Relaxed structures: Im-3m Ta(110) on P3121 Se(10-10)

14 cells of Ta(110) on 5 of Se(10-10), with [2-21] along [2-423]; the film is strained by +1.7% and −0.7% in the plane and −0.3% along its normal. The learned potential PET-MAD placed the film on the substrate, for up to three pairs of terminations. DFT then relaxed up to 6 Å on each side of the interface, with the rest of the substrate held and the rest of the film rigid, and the same atoms of each slab alone.

The interface (Se90Ta70), relaxed in r2SCAN+rVV10:
160
Lattice="-8.6239 5.0312 0 -4.312 -10.0624 0 0 0 44.8" pbc="T T F"
Se -10.334 -5.137 6.505
Se -6.022 -5.137 6.505
Se -10.334 -0.106 6.505
Se -6.022 -0.106 6.505
Se -1.71 -0.106 6.505
Se -11.751 -3.433 7.284
Se -7.439 -3.433 7.284
Se -3.127 -3.433 7.284
Se -7.439 1.598 7.284
Se -3.128 1.598 7.284
Se -6.005 -6.803 8.2
Se -10.316 -1.772 8.2
Se -6.004 -1.772 8.2
Se -1.692 -1.772 8.2
Se -6.005 3.26 8.2
Se -12.48 -5.044 10.384
Se -8.168 -5.044 10.384
Se -3.856 -5.044 10.384
Se -8.168 -0.013 10.384
Se -3.856 -0.013 10.384
Se -5.294 -8.385 11.229
Se -9.606 -3.354 11.229
Se -5.294 -3.354 11.229
Se -9.606 1.677 11.229
Se -5.294 1.677 11.229
Se -8.133 -6.708 12.08
Se -3.821 -6.708 12.08
Se -8.133 -1.677 12.08
Se -3.821 -1.677 12.08
Se -8.133 3.354 12.08
Se -10.289 -5.031 14.113
Se -5.977 -5.031 14.113
Se -10.289 0 14.113
Se -5.977 0 14.113
Se -1.665 0 14.113
Se -11.762 -3.354 14.963
Se -7.45 -3.354 14.963
Se -3.138 -3.354 14.963
Se -7.45 1.677 14.963
Se -3.138 1.677 14.963
Se -5.977 -6.708 15.814
Se -10.289 -1.677 15.814
Se -5.977 -1.677 15.814
Se -1.665 -1.677 15.814
Se -5.977 3.354 15.814
Se -12.445 -5.031 17.847
Se -8.133 -5.031 17.847
Se -3.821 -5.031 17.847
Se -8.133 0 17.847
Se -3.821 0 17.847
Se -5.294 -8.385 18.698
Se -9.606 -3.354 18.698
Se -5.294 -3.354 18.698
Se -9.606 1.677 18.698
Se -5.294 1.677 18.698
Se -8.133 -6.708 19.548
Se -3.821 -6.708 19.548
Se -8.133 -1.677 19.548
Se -3.821 -1.677 19.548
Se -8.133 3.354 19.548
Se -10.289 -5.031 21.581
Se -5.977 -5.031 21.581
Se -10.289 0 21.581
Se -5.977 0 21.581
Se -1.665 0 21.581
Se -3.111 1.793 22.438
Se -11.756 -3.27 22.463
Se -3.126 -3.271 22.48
Se -7.402 -3.249 22.491
Se -7.426 1.767 22.507
Se -5.316 -6.063 23.504
Se -9.589 -6.018 23.521
Se -9.622 -1.022 23.508
Se -5.279 -0.998 23.515
Se -1.026 -1.026 23.515
Se -12.5 -4.266 24.364
Se -3.906 -4.254 24.386
Se -8.181 -4.209 24.408
Se -8.207 0.773 24.405
Se -3.901 0.849 24.355
Se -7.931 -6.846 27.238
Se -2.129 -3.579 27.248
Se -8.682 -1.201 27.248
Se -6.133 1.053 27.246
Se -8.226 3.601 27.244
Se -5.049 -5.204 27.329
Se -10.036 -4.213 27.26
Se -4.596 -8.195 27.418
Se -5.497 -2.199 27.37
Se -2.852 -0.207 27.419
Ta -11.778 -4.846 29.142
Ta -1.324 -1.958 29.123
Ta -6.924 -0.554 29.131
Ta -4.427 1.593 29.119
Ta -6.306 -6.352 29.187
Ta -9.048 -5.618 29.198
Ta -3.764 -4.07 29.182
Ta -6.638 -3.508 29.229
Ta -9.354 -2.702 29.178
Ta -9.646 0.214 29.198
Ta -7.185 2.328 29.215
Ta -3.439 -6.908 29.26
Ta -4.138 -1.271 29.312
Ta -1.629 0.905 29.332
Ta -7.513 -7.382 31.516
Ta -5.036 -5.21 31.528
Ta -10.57 -3.79 31.52
Ta -2.562 -3.041 31.513
Ta -5.384 -2.362 31.539
Ta -8.126 -1.603 31.512
Ta -5.672 0.536 31.486
Ta -8.717 4.131 31.488
Ta -4.69 -8.063 31.552
Ta -7.809 -4.492 31.556
Ta -10.884 -0.896 31.562
Ta -2.884 -0.184 31.584
Ta -8.428 1.262 31.575
Ta -5.957 3.406 31.576
Ta -3.497 -7.008 33.829
Ta -6.269 -6.29 33.829
Ta -9.041 -5.571 33.829
Ta -11.813 -4.852 33.829
Ta -3.805 -4.133 33.829
Ta -6.577 -3.415 33.829
Ta -9.349 -2.696 33.829
Ta -1.341 -1.977 33.829
Ta -4.113 -1.258 33.829
Ta -6.885 -0.54 33.829
Ta -9.657 0.179 33.829
Ta -1.649 0.898 33.829
Ta -4.421 1.617 33.829
Ta -7.193 2.335 33.829
Ta -4.729 -8.087 36.185
Ta -7.501 -7.368 36.185
Ta -5.037 -5.212 36.185
Ta -7.809 -4.493 36.185
Ta -10.581 -3.774 36.185
Ta -2.573 -3.056 36.185
Ta -5.345 -2.337 36.185
Ta -8.117 -1.618 36.185
Ta -10.889 -0.899 36.185
Ta -2.881 -0.181 36.185
Ta -5.653 0.538 36.185
Ta -8.425 1.257 36.185
Ta -5.961 3.413 36.185
Ta -8.733 4.132 36.185
Ta -3.497 -7.011 38.383
Ta -6.269 -6.293 38.383
Ta -9.041 -5.574 38.383
Ta -11.813 -4.855 38.383
Ta -3.805 -4.136 38.383
Ta -6.577 -3.418 38.383
Ta -9.349 -2.699 38.383
Ta -1.341 -1.98 38.383
Ta -4.113 -1.261 38.383
Ta -6.885 -0.543 38.383
Ta -9.657 0.176 38.383
Ta -1.649 0.895 38.383
Ta -4.421 1.613 38.383
Ta -7.193 2.332 38.383

The strained slab of Im-3m Ta(110) alone (Ta70), relaxed in r2SCAN+rVV10:
70
Lattice="-8.6239 5.0312 0 -4.312 -10.0624 0 0 0 22.4" pbc="T T F"
Ta -3.442 -7.015 6.663
Ta -6.214 -6.297 6.663
Ta -8.985 -5.577 6.662
Ta -11.757 -4.859 6.663
Ta -3.75 -4.14 6.662
Ta -6.522 -3.422 6.663
Ta -9.294 -2.703 6.663
Ta -1.286 -1.983 6.662
Ta -4.058 -1.266 6.662
Ta -6.829 -0.546 6.663
Ta -9.602 0.172 6.663
Ta -1.593 0.891 6.663
Ta -4.366 1.61 6.663
Ta -7.138 2.328 6.662
Ta -4.674 -8.093 8.885
Ta -7.446 -7.375 8.885
Ta -4.982 -5.218 8.884
Ta -7.754 -4.5 8.885
Ta -10.526 -3.781 8.885
Ta -2.518 -3.062 8.885
Ta -5.29 -2.343 8.885
Ta -8.062 -1.625 8.884
Ta -10.834 -0.906 8.885
Ta -2.826 -0.187 8.884
Ta -5.598 0.532 8.885
Ta -8.37 1.25 8.885
Ta -5.906 3.407 8.884
Ta -8.678 4.125 8.885
Ta -3.442 -7.015 11.202
Ta -6.213 -6.297 11.202
Ta -8.985 -5.578 11.202
Ta -11.757 -4.859 11.202
Ta -3.749 -4.14 11.202
Ta -6.521 -3.422 11.202
Ta -9.293 -2.703 11.202
Ta -1.285 -1.984 11.202
Ta -4.058 -1.265 11.202
Ta -6.829 -0.547 11.202
Ta -9.601 0.172 11.202
Ta -1.593 0.891 11.202
Ta -4.365 1.61 11.202
Ta -7.137 2.328 11.202
Ta -4.673 -8.094 13.558
Ta -7.446 -7.375 13.558
Ta -4.981 -5.219 13.558
Ta -7.753 -4.5 13.558
Ta -10.525 -3.781 13.558
Ta -2.518 -3.063 13.558
Ta -5.289 -2.344 13.558
Ta -8.062 -1.625 13.558
Ta -10.833 -0.907 13.558
Ta -2.826 -0.188 13.558
Ta -5.597 0.531 13.558
Ta -8.37 1.25 13.558
Ta -5.905 3.406 13.558
Ta -8.677 4.125 13.558
Ta -3.442 -7.018 15.756
Ta -6.214 -6.3 15.756
Ta -8.986 -5.581 15.756
Ta -11.758 -4.862 15.756
Ta -3.75 -4.144 15.756
Ta -6.522 -3.425 15.756
Ta -9.294 -2.706 15.756
Ta -1.286 -1.987 15.756
Ta -4.058 -1.268 15.756
Ta -6.83 -0.55 15.756
Ta -9.602 0.169 15.756
Ta -1.594 0.888 15.756
Ta -4.366 1.606 15.756
Ta -7.138 2.325 15.756
